Relaxed surfaces of MoAlSi (Fdd2)

Miller indices refer to the conventional cell with roughly a = 4.7 Å, b = 8.7 Å, c = 8.2 Å. A slab's termination, or an adsorbate's site, needn't be the most stable one. Unless it was free, the lattice is the bulk crystal's, which may come from another functional.

A (010) slab (4 Al, 4 Mo and 4 Si atoms), relaxed in r2SCAN:
12
Lattice="4.7449 0 0 -2.3737 4.1084 0 0 0 21.1278" pbc="T T F"
Al 1.209 0.66 7.22
Si 1.215 3.424 7.271
Mo 3.544 2.002 7.368
Al 0.04 2.737 9.448
Mo -0.006 0.024 9.501
Si 2.342 1.399 9.453
Mo 2.366 0.024 11.627
Si -0.031 1.399 11.675
Al 2.412 2.737 11.68
Mo 1.171 2.002 13.76
Al 3.581 0.66 13.908
Si -1.157 3.424 13.857

A (010) slab with H added as an adsorbate (12 Al, 1 H, 12 Mo and 12 Si atoms), relaxed in r2SCAN with the first 18 atoms held:
37
Lattice="-0.0026 8.2168 0 -7.116 -4.1084 0 0 0 21.1278" pbc="T T F"
Si -5.901 -0.684 6.021
Al -3.536 0.66 5.97
Si -3.53 3.424 6.021
Al -5.91 4.768 5.97
Al -1.165 4.768 5.97
Si -1.159 7.533 6.021
Mo -5.946 2.002 6.118
Mo -1.201 2.002 6.118
Mo -3.575 6.111 6.118
Si -4.774 -2.709 8.203
Al -7.076 -1.372 8.198
Si -2.403 1.399 8.203
Al -4.705 2.737 8.198
Si -0.032 5.508 8.203
Al -2.334 6.845 8.198
Mo -4.751 0.024 8.251
Mo -0.006 0.024 8.251
Mo -2.38 4.133 8.251
Al -4.707 -1.385 10.4
Mo -2.387 0.027 10.418
Si -4.783 1.386 10.417
Si -0.043 1.392 10.416
Al -7.064 2.74 10.45
Al -2.322 2.738 10.414
Mo -4.74 4.132 10.374
Mo -0.003 4.129 10.381
Si -2.394 5.503 10.428
Mo -5.955 -2.102 12.485
Mo -3.571 2.016 12.48
Mo -1.234 6.14 12.535
Si -3.665 -0.652 12.585
Si -5.821 3.499 12.624
Si -1.198 3.454 12.609
Al -5.955 0.72 12.68
Al -1.158 0.652 12.711
Al -3.542 4.793 12.667
H -1.335 7.433 13.826

A (010) slab with H added as an adsorbate (12 Al, 1 H, 12 Mo and 12 Si atoms), relaxed in r2SCAN with the first 18 atoms held:
37
Lattice="-0.0026 8.2168 0 -7.116 -4.1084 0 0 0 21.1278" pbc="T T F"
Si -5.901 -0.684 6.021
Al -3.536 0.66 5.97
Si -3.53 3.424 6.021
Al -5.91 4.768 5.97
Al -1.165 4.768 5.97
Si -1.159 7.533 6.021
Mo -5.946 2.002 6.118
Mo -1.201 2.002 6.118
Mo -3.575 6.111 6.118
Si -4.774 -2.709 8.203
Al -7.076 -1.372 8.198
Si -2.403 1.399 8.203
Al -4.705 2.737 8.198
Si -0.032 5.508 8.203
Al -2.334 6.845 8.198
Mo -4.751 0.024 8.251
Mo -0.006 0.024 8.251
Mo -2.38 4.133 8.251
Si -7.103 -2.704 10.423
Al -4.71 -1.381 10.438
Mo -7.112 0.02 10.383
Mo -2.369 0.021 10.373
Si -4.767 1.394 10.429
Al -7.066 2.737 10.427
Al -2.315 2.729 10.425
Mo -4.741 4.136 10.38
Si -2.4 5.507 10.426
Mo -3.557 2.003 12.51
Mo -1.196 6.124 12.509
Mo -5.931 -2.092 12.611
Si -3.513 -0.676 12.597
Si -5.888 3.412 12.602
Si -1.169 3.441 12.604
Al -5.9 0.668 12.682
Al -1.143 0.674 12.652
Al -3.533 4.778 12.68
H -5.899 -2.134 14.354

A (010) slab with N added as an adsorbate (12 Al, 12 Mo, 1 N and 12 Si atoms), relaxed in r2SCAN with the first 18 atoms held:
37
Lattice="-0.0026 8.2168 0 -7.116 -4.1084 0 0 0 21.1278" pbc="T T F"
Si -5.901 -0.684 6.021
Al -3.536 0.66 5.97
Si -3.53 3.424 6.021
Al -5.91 4.768 5.97
Al -1.165 4.768 5.97
Si -1.159 7.533 6.021
Mo -5.946 2.002 6.118
Mo -1.201 2.002 6.118
Mo -3.575 6.111 6.118
Si -4.774 -2.709 8.203
Al -7.076 -1.372 8.198
Si -2.403 1.399 8.203
Al -4.705 2.737 8.198
Si -0.032 5.508 8.203
Al -2.334 6.845 8.198
Mo -4.751 0.024 8.251
Mo -0.006 0.024 8.251
Mo -2.38 4.133 8.251
Al -4.679 -1.374 10.427
Mo -7.091 0.014 10.393
Mo -2.357 0.027 10.393
Si -4.74 1.399 10.413
Si -0.017 1.368 10.399
Al -7.044 2.726 10.431
Al -2.295 2.738 10.408
Mo -4.723 4.131 10.389
Si -2.396 5.506 10.433
Mo -6.045 -2.085 12.499
Mo -3.528 2.042 12.49
Mo -1.197 6.143 12.519
Si -3.559 -0.72 12.642
Al -5.874 0.803 12.63
Si -5.875 3.423 12.633
Si -1.273 3.645 12.602
Al -1.145 0.507 12.692
Al -3.614 4.854 12.712
N -0.833 2.177 13.426

A (010) slab with N added as an adsorbate (12 Al, 12 Mo, 1 N and 12 Si atoms), relaxed in r2SCAN with the first 18 atoms held:
37
Lattice="-0.0026 8.2168 0 -7.116 -4.1084 0 0 0 21.1278" pbc="T T F"
Si -5.901 -0.684 6.021
Al -3.536 0.66 5.97
Si -3.53 3.424 6.021
Al -5.91 4.768 5.97
Al -1.165 4.768 5.97
Si -1.159 7.533 6.021
Mo -5.946 2.002 6.118
Mo -1.201 2.002 6.118
Mo -3.575 6.111 6.118
Si -4.774 -2.709 8.203
Al -7.076 -1.372 8.198
Si -2.403 1.399 8.203
Al -4.705 2.737 8.198
Si -0.032 5.508 8.203
Al -2.334 6.845 8.198
Mo -4.751 0.024 8.251
Mo -0.006 0.024 8.251
Mo -2.38 4.133 8.251
Al -4.639 -1.373 10.421
Mo -2.334 0.011 10.378
Si -4.726 1.393 10.382
Si -0.004 1.351 10.415
Al -7.012 2.744 10.428
Al -2.283 2.703 10.352
Mo -4.706 4.12 10.386
Si -2.405 5.482 10.42
Mo -7.1 0.015 10.51
Mo -6.014 -1.954 12.449
Mo -3.5 2.042 12.463
Mo -1.184 6.125 12.472
Si -3.429 -0.619 12.634
Si -1.63 3.545 12.611
Si -5.894 3.599 12.65
Al -1.168 0.641 12.684
Al -5.71 1.02 12.699
Al -3.692 4.975 12.701
N -0.007 4.034 12.883

A (010) slab (12 Al, 12 Mo and 12 Si atoms), relaxed in HSE06+D4 with the first 18 atoms held:
36
Lattice="-0.0026 8.2168 0 -7.116 -4.1084 0 0 0 21.1278" pbc="T T F"
Si -5.901 -0.684 6.021
Al -3.536 0.66 5.97
Si -3.53 3.424 6.021
Al -5.91 4.768 5.97
Al -1.165 4.768 5.97
Si -1.159 7.533 6.021
Mo -5.946 2.002 6.118
Mo -1.201 2.002 6.118
Mo -3.575 6.111 6.118
Si -4.774 -2.709 8.203
Al -7.076 -1.372 8.198
Si -2.403 1.399 8.203
Al -4.705 2.737 8.198
Si -0.032 5.508 8.203
Al -2.334 6.845 8.198
Mo -4.751 0.024 8.251
Mo -0.006 0.024 8.251
Mo -2.38 4.133 8.251
Mo -2.392 0.026 10.34
Mo -4.766 4.134 10.34
Mo -0.021 4.134 10.34
Al -4.717 -1.378 10.397
Si -4.784 1.403 10.387
Si -0.04 1.403 10.387
Al -7.09 2.731 10.397
Al -2.346 2.731 10.397
Si -2.413 5.511 10.387
Mo -5.955 -2.109 12.45
Si -3.541 -0.683 12.532
Mo -3.584 1.999 12.45
Si -5.914 3.426 12.532
Si -1.17 3.426 12.532
Mo -1.213 6.108 12.45
Al -5.916 0.659 12.603
Al -1.172 0.659 12.603
Al -3.545 4.768 12.603

A (010) slab with H added as an adsorbate (12 Al, 1 H, 12 Mo and 12 Si atoms), relaxed in HSE06+D4 with the first 18 atoms held:
37
Lattice="-0.0026 8.2168 0 -7.116 -4.1084 0 0 0 21.1278" pbc="T T F"
Si -5.901 -0.684 6.021
Al -3.536 0.66 5.97
Si -3.53 3.424 6.021
Al -5.91 4.768 5.97
Al -1.165 4.768 5.97
Si -1.159 7.533 6.021
Mo -5.946 2.002 6.118
Mo -1.201 2.002 6.118
Mo -3.575 6.111 6.118
Si -4.774 -2.709 8.203
Al -7.076 -1.372 8.198
Si -2.403 1.399 8.203
Al -4.705 2.737 8.198
Si -0.032 5.508 8.203
Al -2.334 6.845 8.198
Mo -4.751 0.024 8.251
Mo -0.006 0.024 8.251
Mo -2.38 4.133 8.251
Mo -4.793 4.142 10.337
Al -4.761 -1.382 10.367
Mo -2.436 0.031 10.38
Si -4.829 1.389 10.378
Si -0.09 1.402 10.374
Al -7.11 2.747 10.415
Al -2.377 2.735 10.38
Mo -0.055 4.135 10.35
Si -2.451 5.511 10.385
Mo -5.977 -2.15 12.421
Mo -3.59 1.974 12.417
Si -3.696 -0.682 12.521
Si -1.235 3.426 12.546
Mo -1.259 6.082 12.458
Al -1.17 0.632 12.633
Al -5.969 0.677 12.628
Si -5.839 3.459 12.551
Al -3.556 4.742 12.613
H -1.304 7.403 13.71

A (010) slab with N added as an adsorbate (12 Al, 12 Mo, 1 N and 12 Si atoms), relaxed in HSE06+D4 with the first 18 atoms held:
37
Lattice="-0.0026 8.2168 0 -7.116 -4.1084 0 0 0 21.1278" pbc="T T F"
Si -5.901 -0.684 6.021
Al -3.536 0.66 5.97
Si -3.53 3.424 6.021
Al -5.91 4.768 5.97
Al -1.165 4.768 5.97
Si -1.159 7.533 6.021
Mo -5.946 2.002 6.118
Mo -1.201 2.002 6.118
Mo -3.575 6.111 6.118
Si -4.774 -2.709 8.203
Al -7.076 -1.372 8.198
Si -2.403 1.399 8.203
Al -4.705 2.737 8.198
Si -0.032 5.508 8.203
Al -2.334 6.845 8.198
Mo -4.751 0.024 8.251
Mo -0.006 0.024 8.251
Mo -2.38 4.133 8.251
Mo -4.703 4.127 10.345
Al -4.667 -1.381 10.392
Mo -7.072 0.015 10.353
Mo -2.339 0.02 10.351
Si -4.707 1.402 10.38
Si -0.004 1.367 10.361
Al -7.024 2.713 10.401
Al -2.274 2.727 10.378
Si -2.373 5.513 10.396
Mo -6.036 -2.1 12.439
Mo -3.5 2.036 12.443
Si -1.257 3.641 12.532
Mo -1.175 6.133 12.466
Si -3.546 -0.729 12.558
Al -1.111 0.49 12.612
Al -5.859 0.833 12.566
Si -5.843 3.437 12.559
Al -3.593 4.855 12.651
N -0.825 2.162 13.337

A (010) slab with N added as an adsorbate (12 Al, 12 Mo, 1 N and 12 Si atoms), relaxed in HSE06+D4 with the first 18 atoms held:
37
Lattice="-0.0026 8.2168 0 -7.116 -4.1084 0 0 0 21.1278" pbc="T T F"
Si -5.901 -0.684 6.021
Al -3.536 0.66 5.97
Si -3.53 3.424 6.021
Al -5.91 4.768 5.97
Al -1.165 4.768 5.97
Si -1.159 7.533 6.021
Mo -5.946 2.002 6.118
Mo -1.201 2.002 6.118
Mo -3.575 6.111 6.118
Si -4.774 -2.709 8.203
Al -7.076 -1.372 8.198
Si -2.403 1.399 8.203
Al -4.705 2.737 8.198
Si -0.032 5.508 8.203
Al -2.334 6.845 8.198
Mo -4.751 0.024 8.251
Mo -0.006 0.024 8.251
Mo -2.38 4.133 8.251
Mo -2.293 0.009 10.338
Si -4.685 1.396 10.347
Al -2.239 2.69 10.325
Mo -4.658 4.11 10.345
Si -7.077 -2.764 10.375
Al -4.606 -1.376 10.387
Al -6.971 2.736 10.4
Si -2.368 5.486 10.382
Mo -7.069 0.014 10.474
Mo -6.005 -1.92 12.379
Mo -3.476 2.066 12.419
Mo -1.16 6.144 12.42
Si -1.611 3.591 12.524
Si -3.41 -0.588 12.557
Al -1.148 0.661 12.62
Al -5.679 1.038 12.637
Si -5.872 3.623 12.572
Al -3.681 5.01 12.625
N -7.102 -0.042 12.804
